Relaxed structures from a DFT study of Al on C's site in C (Fd-3m)

They can include metastable forms and reference structures, such as a clean host or a free molecule. Learned potentials proposed many of the starting structures, and made any amorphous part.

A periodic cell (AlC255, charge +1, net moment 2 μB), relaxed in HSE06:
256
Lattice="-7.0907 7.0907 7.0907 7.0907 -7.0907 7.0907 7.0907 7.0907 -7.0907" pbc="T T T"
C 6.202 6.202 -6.198
C 7.086 5.321 -5.317
C 5.317 7.09 -5.314
C 6.202 4.432 -4.431
C 4.431 6.204 -4.429
C 3.548 3.546 -3.544
C 7.087 3.546 -3.546
C 5.317 5.318 -3.544
C 3.547 7.093 -3.545
C 2.666 2.661 -2.656
C 4.433 4.432 -2.658
C 7.973 4.434 -2.662
C 2.665 6.211 -2.657
C 6.203 6.205 -2.66
C 4.432 7.978 -2.659
C 3.548 1.773 -1.772
C 7.088 1.772 -1.773
C 1.785 3.55 -1.766
C 5.318 3.543 -1.775
C 8.86 3.546 -1.773
C 3.548 5.32 -1.773
C 7.089 5.316 -1.775
C 1.774 7.094 -1.774
C 5.318 7.091 -1.774
C 3.544 8.864 -1.775
C 10.613 1.769 -1.749
C 2.664 0.888 -0.884
C 6.203 0.887 -0.887
C 9.723 0.877 -0.858
C 0.922 2.665 -0.85
C 4.434 2.659 -0.886
C 7.974 2.657 -0.886
C 2.667 4.436 -0.881
C 6.205 4.425 -0.892
C 0.89 6.212 -0.882
C 4.433 6.204 -0.888
C 2.656 7.98 -0.89
C 0.001 -0.002 0.007
C 3.546 0.004 -0.002
C 7.087 0.001 0.002
C 10.631 -0.007 0.013
C 1.788 1.773 0.016
C 5.318 1.773 0
C 8.852 1.773 0.011
C 0.006 3.55 0.013
C 3.549 3.545 0.003
C 7.09 3.542 -0.002
C 1.774 5.32 0.003
C 5.317 5.307 -0.011
C -0.002 7.094 0.002
C 3.544 7.092 -0.003
C 1.754 8.867 -0.018
C 2.654 -0.878 0.883
C 6.201 -0.882 0.884
C 9.744 -0.892 0.895
C 0.888 0.888 0.892
C 4.432 0.888 0.887
C 7.97 0.885 0.893
C 11.52 0.884 0.894
C -0.884 2.661 0.894
C 2.668 2.66 0.896
C 6.204 2.657 0.886
C 9.749 2.656 0.89
C 0.891 4.436 0.895
C 4.434 4.429 0.886
C 7.982 4.423 0.882
C -0.885 6.211 0.893
C 2.66 6.207 0.889
C 6.213 6.177 0.86
C 0.882 7.98 0.884
C 4.428 7.985 0.877
C 2.625 9.753 0.853
C 0.877 11.527 0.883
C 3.501 8.888 1.73
C 3.537 -1.758 1.765
C 7.089 -1.769 1.772
C 10.636 -1.775 1.777
C 1.77 0.004 1.774
C 5.317 0.003 1.772
C 8.861 0 1.776
C 0 1.773 1.776
C 3.549 1.773 1.777
C 7.088 1.772 1.775
C 10.635 1.772 1.776
C -1.772 3.546 1.776
C 1.775 3.545 1.777
C 5.318 3.543 1.773
C 8.866 3.541 1.774
C -0.001 5.32 1.776
C 3.544 5.315 1.772
C 7.097 5.305 1.769
C -1.773 7.093 1.775
C 1.769 7.092 1.772
C 5.321 7.067 1.75
C -0.003 8.864 1.772
C -1.774 10.632 1.777
C 1.757 10.644 1.765
C 9.752 -2.659 2.662
C 2.625 -2.625 2.656
C 6.196 -2.65 2.656
C 0.876 -0.876 2.66
C 4.428 -0.88 2.656
C 7.976 -0.884 2.661
C -0.889 0.888 2.662
C 2.658 0.888 2.66
C 6.202 0.887 2.66
C 9.749 0.886 2.661
C -2.658 2.657 2.661
C 0.886 2.659 2.662
C 4.433 2.658 2.661
C 7.977 2.656 2.659
C -0.887 4.432 2.661
C 2.658 4.429 2.662
C 6.206 4.425 2.658
C -2.657 6.204 2.659
C 0.883 6.204 2.661
C 4.433 6.192 2.661
C -0.887 7.978 2.66
C 2.649 7.985 2.656
C -2.658 9.748 2.661
C 0.88 9.753 2.656
C 3.501 -3.502 3.521
C 7.114 -3.523 3.549
C 1.754 -1.755 3.542
C 5.316 -1.766 3.544
C 8.874 -1.762 3.545
C -0.005 0.005 3.545
C 3.544 0.003 3.545
C 7.09 0.002 3.546
C -1.774 1.773 3.546
C 1.772 1.773 3.546
C 5.317 1.772 3.545
C 8.863 1.772 3.546
C -3.542 3.541 3.545
C -0.003 3.543 3.546
C 3.545 3.543 3.547
C 7.091 3.542 3.545
C -1.773 5.318 3.546
C 1.761 5.307 3.545
C 5.318 5.31 3.547
C -3.542 7.09 3.545
C -0.002 7.091 3.546
C 3.522 7.067 3.549
C -1.773 8.864 3.545
C 1.766 8.865 3.544
C 4.427 -2.65 4.424
C 8.004 -2.633 4.441
C 2.656 -0.882 4.429
C 6.204 -0.882 4.432
C 0.885 0.887 4.431
C 4.432 0.887 4.431
C 7.976 0.887 4.431
C -0.888 2.658 4.432
C 2.658 2.657 4.432
C 6.202 2.657 4.43
C 9.749 2.658 4.43
C -2.659 4.432 4.43
C 0.879 4.425 4.434
C 4.429 4.425 4.435
C 7.979 4.426 4.43
C -4.427 6.202 4.43
C -0.888 6.205 4.431
C 2.632 6.177 4.441
C 6.205 6.187 4.434
C -2.657 7.979 4.43
C 0.881 7.977 4.432
C -0.887 9.749 4.431
C 2.649 9.753 4.424
C 6.368 -4.293 4.596
C 4.293 7.813 4.596
C 5.321 -3.523 5.342
C 3.544 -1.769 5.317
C 7.094 -1.763 5.323
C 1.774 0.001 5.315
C 5.318 0.002 5.318
C -0.001 1.772 5.317
C 3.547 1.772 5.316
C 7.085 1.773 5.314
C -1.774 3.546 5.316
C 1.77 3.542 5.318
C 5.317 3.542 5.319
C 8.86 3.544 5.314
C -3.545 5.321 5.314
C -0.003 5.316 5.317
C 3.54 5.305 5.325
C 7.092 5.312 5.32
C -5.312 7.089 5.32
C -1.774 7.095 5.314
C 1.762 7.086 5.323
C 7.127 -5.313 5.355
C 5.312 7.054 5.355
C 6.205 -6.206 6.222
C 4.433 -4.433 6.217
C 2.66 -2.661 6.202
C 6.213 -2.633 6.232
C 0.89 -0.891 6.197
C 4.433 -0.884 6.205
C -0.886 0.886 6.2
C 2.665 0.885 6.198
C 6.203 0.887 6.204
C -2.663 2.662 6.199
C 0.886 2.657 6.202
C 4.431 2.656 6.205
C 7.966 2.659 6.195
C -4.436 4.436 6.196
C -0.89 4.434 6.201
C 2.654 4.423 6.21
C 6.202 4.426 6.207
C -6.205 6.205 6.204
C -2.659 6.214 6.195
C 0.878 6.2 6.209
C 4.425 6.168 6.241
C 5.318 -5.319 7.099
C 3.544 -3.545 7.094
C 1.774 -1.775 7.089
C 5.317 -1.762 7.102
C 0.004 -0.004 7.081
C 3.548 0 7.089
C -1.775 1.774 7.084
C 1.783 1.773 7.08
C 5.317 1.772 7.091
C -0.002 3.546 7.088
C 3.545 3.541 7.094
C 7.086 3.544 7.089
C -3.554 3.554 7.076
C -5.321 5.321 7.089
C -1.777 5.336 7.073
C 1.77 5.316 7.093
C 5.317 5.302 7.107
C -2.663 4.465 7.944
C 4.434 -2.659 7.98
C 2.667 -0.892 7.973
C 0.914 0.877 7.951
C 4.433 0.886 7.977
C -0.895 2.663 7.968
C 2.661 2.656 7.977
C 6.202 2.658 7.977
C 0.883 4.43 7.979
C 4.43 4.422 7.987
C 0.023 1.769 8.841
C -1.798 3.589 8.82
C 3.549 -1.775 8.864
C 1.785 -0.007 8.859
C 3.548 1.772 8.864
C 1.776 3.546 8.863
C -0.723 0.723 9.612
C -2.796 2.796 9.614
C 2.668 -2.669 9.749
C 0.922 -0.922 9.744
C 2.666 0.884 9.748
C 0.898 2.657 9.752
C 1.788 -1.789 10.636
C 0.036 -0.037 10.631
Al -1.786 1.786 10.623
C 1.78 1.772 10.637
C 0.903 0.885 11.524

A periodic cell (AlC255, net moment 1 μB), relaxed in HSE06:
256
Lattice="-7.0907 7.0907 7.0907 7.0907 -7.0907 7.0907 7.0907 7.0907 -7.0907" pbc="T T T"
C 7.087 5.321 -5.321
C 5.317 7.089 -5.314
C 6.197 4.435 -4.435
C 4.428 6.201 -4.427
C 7.078 3.553 -3.551
C 3.544 3.54 -3.54
C 5.313 5.32 -3.544
C 3.543 7.09 -3.542
C 9.622 2.815 -2.785
C 2.66 2.656 -2.657
C 6.2 2.661 -2.66
C 4.429 4.431 -2.658
C 7.943 4.466 -2.659
C 2.658 6.204 -2.657
C 6.193 6.214 -2.658
C 4.429 7.979 -2.657
C 2.66 9.747 -2.657
C 3.545 1.772 -1.773
C 7.085 1.774 -1.771
C 1.774 3.545 -1.772
C 5.315 3.546 -1.773
C 8.821 3.588 -1.793
C 3.544 5.318 -1.772
C 7.072 5.336 -1.776
C 1.774 7.093 -1.772
C 5.312 7.096 -1.773
C 3.544 8.863 -1.772
C 1.777 10.631 -1.773
C 2.66 0.888 -0.889
C 6.2 0.885 -0.884
C 0.891 2.659 -0.886
C 4.43 2.658 -0.888
C 7.967 2.659 -0.886
C 2.66 4.431 -0.886
C 6.199 4.434 -0.888
C 0.892 6.211 -0.885
C 4.43 6.205 -0.887
C 2.659 7.978 -0.886
C 0.886 9.749 -0.887
C 4.43 9.748 -0.887
C 9.622 0.76 -0.731
C 3.544 0.005 -0.005
C 7.078 -0.005 0.008
C 10.614 -0.042 0.043
C 1.774 1.773 0
C 5.315 1.772 0.001
C 8.821 1.752 0.043
C 0.01 3.549 0.004
C 3.545 3.542 -0.003
C 7.086 3.545 0
C 1.775 5.32 0
C 5.316 5.316 -0.003
C 0.002 7.094 0
C 3.545 7.091 -0.001
C 1.772 8.864 -0.001
C 2.659 -0.876 0.876
C 6.197 -0.89 0.89
C 9.748 -0.92 0.921
C 13.293 -0.886 0.885
C 0.889 0.888 0.887
C 4.429 0.887 0.886
C 7.943 0.886 0.921
C 11.516 0.88 0.899
C -0.86 2.666 0.914
C 2.66 2.659 0.886
C 6.199 2.657 0.889
C 9.743 2.653 0.899
C 0.893 4.436 0.891
C 4.431 4.424 0.879
C 7.977 4.43 0.885
C -0.883 6.212 0.891
C 2.661 6.204 0.885
C 6.207 6.201 0.88
C 0.885 7.98 0.885
C 4.433 7.976 0.882
C 2.657 9.752 0.882
C 0.882 11.526 0.88
C 3.541 -1.755 1.755
C 7.087 -1.775 1.775
C 10.632 -1.791 1.791
C 1.772 0.004 1.77
C 5.313 0.001 1.775
C 8.855 -0.008 1.787
C 0.01 1.772 1.784
C 3.544 1.773 1.773
C 7.072 1.769 1.791
C 10.634 1.771 1.78
C -1.769 3.549 1.783
C 1.775 3.545 1.775
C 5.316 3.542 1.771
C 8.861 3.545 1.777
C 0.002 5.321 1.776
C 3.548 5.305 1.76
C 7.093 5.315 1.77
C -1.773 7.094 1.775
C 1.774 7.093 1.773
C 5.325 7.085 1.761
C -0.014 8.867 1.76
C 3.546 8.864 1.768
C 1.767 10.643 1.761
C 2.658 -2.625 2.626
C 4.434 6.179 2.634
C 0.86 9.753 2.634
C 6.202 -2.661 2.66
C 9.75 -2.669 2.669
C 0.881 -0.878 2.655
C 4.428 -0.882 2.656
C 7.972 -0.891 2.667
C -0.887 0.888 2.663
C 2.658 0.889 2.659
C 6.193 0.887 2.669
C 9.746 0.883 2.666
C -2.659 2.659 2.665
C 0.892 2.66 2.666
C 4.43 2.658 2.66
C 7.973 2.656 2.664
C -0.883 4.436 2.667
C 2.661 4.43 2.659
C 6.207 4.425 2.656
C -2.658 6.211 2.666
C 0.889 6.208 2.663
C -0.889 7.98 2.659
C 2.662 7.981 2.656
C -2.661 9.749 2.66
C 3.524 -3.503 3.504
C 1.764 -1.758 3.538
C 5.317 -1.769 3.544
C 8.863 -1.776 3.55
C -0.004 0.004 3.546
C 3.543 0.003 3.545
C 7.087 0 3.55
C -1.774 1.773 3.548
C 1.774 1.773 3.548
C 8.862 1.771 3.549
C -3.545 3.545 3.548
C 0.002 3.545 3.549
C 3.545 3.544 3.546
C 7.092 3.541 3.547
C -1.773 5.32 3.549
C 1.774 5.318 3.548
C 5.325 5.306 3.54
C -3.545 7.093 3.548
C -0.001 7.093 3.548
C 3.565 7.062 3.517
C -1.775 8.864 3.546
C 1.743 8.884 3.517
C 5.312 1.772 3.55
C 4.586 7.85 4.305
C 7.98 -2.659 4.433
C 4.425 -2.647 4.426
C 2.655 -0.88 4.428
C 6.204 -0.883 4.433
C 0.885 0.889 4.432
C 4.429 0.888 4.433
C 7.976 0.886 4.434
C -0.887 2.659 4.433
C 2.659 2.659 4.433
C 6.203 2.657 4.433
C -2.66 4.431 4.433
C 0.885 4.43 4.434
C 4.433 4.428 4.431
C 7.986 4.421 4.432
C -4.43 6.204 4.432
C -0.889 6.204 4.434
C 2.662 6.201 4.436
C 6.238 6.171 4.431
C -2.66 7.978 4.433
C 0.882 7.981 4.436
C 5.339 -3.524 5.315
C 3.543 -1.766 5.317
C 7.101 -1.761 5.317
C 1.771 0.003 5.317
C 5.317 0.002 5.319
C -0.001 1.773 5.318
C 3.544 1.773 5.318
C 7.09 1.772 5.319
C -1.777 3.542 5.319
C 1.772 3.544 5.319
C 5.318 3.543 5.318
C -3.546 5.318 5.318
C -0.014 5.305 5.321
C 3.546 5.313 5.319
C 7.108 5.3 5.315
C 5.36 7.049 5.297
C -5.316 7.09 5.317
C -1.775 7.091 5.319
C 1.743 7.062 5.339
Al 3.529 8.848 5.303
C 2.652 -2.647 6.199
C 6.231 -2.632 6.211
C 0.882 -0.882 6.202
C 4.431 -0.881 6.205
C -0.888 0.887 6.203
C 2.66 0.888 6.202
C 6.203 0.888 6.205
C 0.886 2.658 6.204
C 4.43 2.658 6.203
C -4.431 4.431 6.203
C -0.894 4.424 6.204
C 2.657 4.428 6.207
C 6.206 4.427 6.203
C -6.2 6.201 6.202
C -2.661 6.205 6.204
C 0.86 6.179 6.207
C 4.431 6.195 6.205
C 4.594 -4.269 6.367
C 5.339 -5.321 7.113
C 3.542 -3.524 7.113
C 1.771 -1.769 7.091
C 5.321 -1.762 7.095
C 0.002 0.001 7.087
C 3.545 0.002 7.091
C -1.773 1.772 7.089
C 1.777 1.772 7.086
C 5.314 1.773 7.088
C -3.547 3.546 7.089
C -0.003 3.542 7.09
C 3.544 3.543 7.091
C 7.088 3.544 7.088
C -5.318 5.32 7.087
C -1.777 5.316 7.09
C 1.767 5.306 7.098
C 5.317 5.314 7.091
C -7.087 7.089 7.091
C 4.438 -2.632 8.005
C 2.66 -0.883 7.977
C 0.896 0.887 7.967
C 4.431 0.888 7.977
C -0.884 2.657 7.973
C 2.659 2.657 7.977
C 6.196 2.659 7.97
C -2.662 4.434 7.973
C 0.882 4.425 7.981
C 4.429 4.427 7.98
C 0.017 1.769 8.846
C 3.544 -1.761 8.875
C 1.776 0 8.86
C 3.545 1.772 8.864
C -1.774 3.545 8.86
C 1.773 3.541 8.866
C 5.314 3.544 8.862
C 0.894 -0.891 9.746
C -0.853 0.886 9.716
C 2.661 0.886 9.749
C -2.66 2.659 9.741
C 0.89 2.656 9.747
C 2.66 -2.659 9.753
C 1.776 -1.776 10.637
C 0.014 -0.008 10.629
C -1.731 1.752 10.595
C 1.775 1.771 10.636
C 0.003 3.545 10.635
C 0.892 0.883 11.519
C -0.875 2.653 11.516
C 0.006 1.771 12.407
C -0.875 0.88 13.289

A periodic cell (AlC255, charge -1), relaxed in HSE06:
256
Lattice="-7.0907 7.0907 7.0907 7.0907 -7.0907 7.0907 7.0907 7.0907 -7.0907" pbc="T T T"
C 7.087 5.321 -5.321
C 5.316 7.092 -5.316
C 6.197 4.435 -4.435
C 4.429 6.202 -4.428
C 7.078 3.551 -3.551
C 3.544 3.541 -3.541
C 5.313 5.321 -3.545
C 3.544 7.091 -3.543
C 9.615 2.793 -2.793
C 2.659 2.657 -2.657
C 6.2 2.661 -2.66
C 4.43 4.431 -2.658
C 7.946 4.462 -2.657
C 2.659 6.205 -2.658
C 6.195 6.213 -2.658
C 4.429 7.979 -2.658
C 2.66 9.748 -2.658
C 3.545 1.773 -1.772
C 7.086 1.773 -1.772
Al 10.635 1.773 -1.773
C 1.774 3.545 -1.772
C 5.316 3.545 -1.773
C 8.828 3.58 -1.794
C 3.545 5.318 -1.772
C 7.074 5.334 -1.776
C 1.776 7.095 -1.771
C 5.313 7.095 -1.773
C 3.545 8.863 -1.772
C 1.776 10.632 -1.773
C 2.659 0.888 -0.888
C 6.2 0.885 -0.884
C 0.89 2.661 -0.885
C 4.43 2.657 -0.888
C 7.97 2.658 -0.887
C 2.66 4.431 -0.887
C 6.2 4.433 -0.888
C 0.895 6.213 -0.887
C 4.43 6.205 -0.887
C 2.66 7.979 -0.887
C 0.886 9.749 -0.887
C 4.429 9.748 -0.887
C 9.615 0.752 -0.752
C 0.001 0.001 -0.001
C 3.544 0.004 -0.004
C 7.078 -0.006 0.006
C 10.614 -0.035 0.035
C 1.774 1.773 0
C 5.316 1.772 0
C 8.828 1.751 0.035
C 3.546 3.541 -0.004
C 7.088 3.544 -0.001
C 0.011 3.551 0.006
C 1.776 5.321 0
C 5.317 5.315 -0.004
C 0.002 7.095 0
C 3.546 7.091 -0.001
C 1.772 8.864 -0.001
C 5.317 8.862 -0.002
C 3.544 10.636 -0.001
C 2.659 -0.877 0.877
C 6.197 -0.89 0.89
C 9.75 -0.916 0.916
C 13.292 -0.884 0.885
C 0.889 0.888 0.888
C 4.43 0.887 0.886
C 7.947 0.888 0.916
C 11.521 0.887 0.893
C -0.857 2.658 0.916
C 2.66 2.658 0.886
C 6.2 2.657 0.888
C 9.75 2.658 0.893
C 0.892 4.435 0.89
C 4.43 4.423 0.877
C 7.978 4.43 0.885
C -0.884 6.211 0.89
C 2.66 6.202 0.883
C 6.207 6.201 0.88
C 0.884 7.979 0.883
C 4.433 7.975 0.883
C 2.657 9.751 0.883
C 0.882 11.526 0.88
C 3.541 -1.757 1.757
C 7.087 -1.776 1.776
C 10.632 -1.789 1.789
C 1.772 0.004 1.77
C 5.313 0 1.776
C 8.857 -0.006 1.785
C 0.016 1.776 1.789
C 3.545 1.773 1.773
C 7.074 1.769 1.789
C 10.635 1.773 1.777
C 1.776 3.545 1.776
C 5.317 3.541 1.77
C 8.864 3.544 1.775
C -1.767 3.551 1.785
C 0.002 5.321 1.776
C 3.548 5.302 1.757
C 7.093 5.315 1.77
C -1.774 7.095 1.776
C 1.773 7.092 1.771
C 5.323 7.085 1.761
C -0.017 8.867 1.757
C 3.545 8.863 1.769
C 1.766 10.642 1.761
C 2.66 -2.629 2.629
C 4.43 6.174 2.629
C 0.856 9.748 2.629
C 6.202 -2.661 2.661
C 9.75 -2.668 2.668
C 0.882 -0.88 2.656
C 4.429 -0.883 2.657
C 7.973 -0.89 2.666
C -0.885 0.888 2.663
C 2.659 0.888 2.66
C 6.195 0.887 2.668
C 9.747 0.885 2.663
C -2.658 2.661 2.663
C 0.895 2.658 2.668
C 4.43 2.658 2.66
C 7.975 2.657 2.663
C -0.884 4.435 2.666
C 2.66 4.428 2.657
C 6.207 4.425 2.656
C -2.66 6.213 2.668
C 0.888 6.206 2.661
C -0.89 7.979 2.657
C 2.659 7.978 2.653
C -2.661 9.749 2.66
C 4.43 9.749 2.653
C 3.523 -3.511 3.511
C 7.092 -3.547 3.547
C 1.766 -1.761 3.539
C 5.316 -1.771 3.547
C 8.863 -1.775 3.549
C -0.003 0.004 3.546
C 3.544 0.002 3.546
C 7.087 0 3.549
C -1.773 1.773 3.547
C 1.776 1.774 3.55
C 5.313 1.772 3.55
C 8.863 1.772 3.547
C -3.545 3.545 3.547
C 0.002 3.545 3.549
C 3.546 3.544 3.546
C 7.093 3.541 3.546
C -1.774 5.321 3.549
C 1.773 5.316 3.547
C 5.323 5.306 3.539
C -3.545 7.095 3.55
C -0.002 7.092 3.547
C 3.566 7.056 3.511
C -1.775 8.864 3.546
C 1.737 8.885 3.511
C 4.566 7.843 4.297
C 6.21 -4.433 4.433
C 4.43 -2.653 4.433
C 7.98 -2.657 4.434
C 2.657 -0.883 4.43
C 6.206 -0.883 4.434
C 0.886 0.888 4.433
C 4.429 0.887 4.434
C 7.977 0.887 4.433
C -0.887 2.658 4.433
C 2.66 2.658 4.434
C 6.203 2.658 4.433
C -2.66 4.431 4.433
C 0.884 4.428 4.434
C 4.433 4.428 4.43
C 7.985 4.423 4.433
C -4.431 6.205 4.433
C -0.89 6.202 4.434
C 2.659 6.198 4.433
C 6.234 6.174 4.433
C -2.661 7.979 4.434
C 0.879 7.978 4.433
C 7.094 -5.318 5.318
C 5.352 -3.511 5.34
C 3.545 -1.769 5.318
C 7.106 -1.757 5.322
C 1.772 0.002 5.317
C 5.317 0.002 5.319
C -0.001 1.773 5.318
C 3.545 1.773 5.318
C 7.09 1.773 5.318
C -1.778 3.541 5.319
C 1.772 3.544 5.319
C 5.317 3.544 5.317
C -3.546 5.318 5.318
C -0.017 5.302 5.322
C 3.545 5.314 5.318
C 7.106 5.302 5.315
C -5.317 7.091 5.317
C -1.775 7.091 5.319
C 1.737 7.056 5.34
C 5.352 7.056 5.297
C 6.21 -6.203 6.203
C 2.659 -2.653 6.203
C 6.234 -2.629 6.203
C 0.884 -0.883 6.203
C 4.433 -0.883 6.206
C -0.887 0.887 6.203
C 2.66 0.887 6.203
C 6.203 0.888 6.204
C 0.886 2.658 6.204
C 4.429 2.658 6.203
C -4.432 4.431 6.203
C -0.896 4.423 6.204
C 2.657 4.428 6.206
C 6.206 4.428 6.203
C -6.202 6.202 6.202
C -2.661 6.205 6.204
C 0.856 6.174 6.203
C 4.43 6.198 6.203
C 4.565 -4.297 6.339
C 5.352 -5.297 7.126
C 3.566 -3.511 7.126
C 1.773 -1.771 7.09
C 5.323 -1.761 7.097
C 0.002 0 7.087
C 3.546 0.002 7.091
C 1.776 1.772 7.086
C 5.313 1.774 7.086
C -0.003 3.541 7.091
C 3.544 3.544 7.091
C 7.087 3.545 7.087
C -5.318 5.321 7.087
C -1.777 5.315 7.091
C 1.766 5.306 7.097
C 5.316 5.316 7.09
C 4.43 -2.629 8.007
C 2.66 -0.883 7.979
C 0.895 0.887 7.968
C 4.43 0.888 7.977
C -0.885 2.657 7.974
C 2.659 2.658 7.977
C 6.195 2.658 7.968
C -2.662 4.433 7.974
C 0.882 4.425 7.98
C 4.429 4.428 7.979
C 0.016 1.769 8.847
C 3.548 -1.756 8.88
C 1.776 0 8.861
C 3.545 1.773 8.864
C -1.775 3.544 8.862
C 1.772 3.541 8.866
C 5.313 3.545 8.861
C 0.892 -0.89 9.747
C -0.857 0.888 9.72
C 0.889 2.657 9.748
C 2.66 -2.657 9.753
C 2.66 0.887 9.75
C 1.776 -1.775 10.637
C 0.011 -0.006 10.63
C -1.738 1.751 10.601
C 1.774 1.772 10.636
C 0.89 0.885 11.521
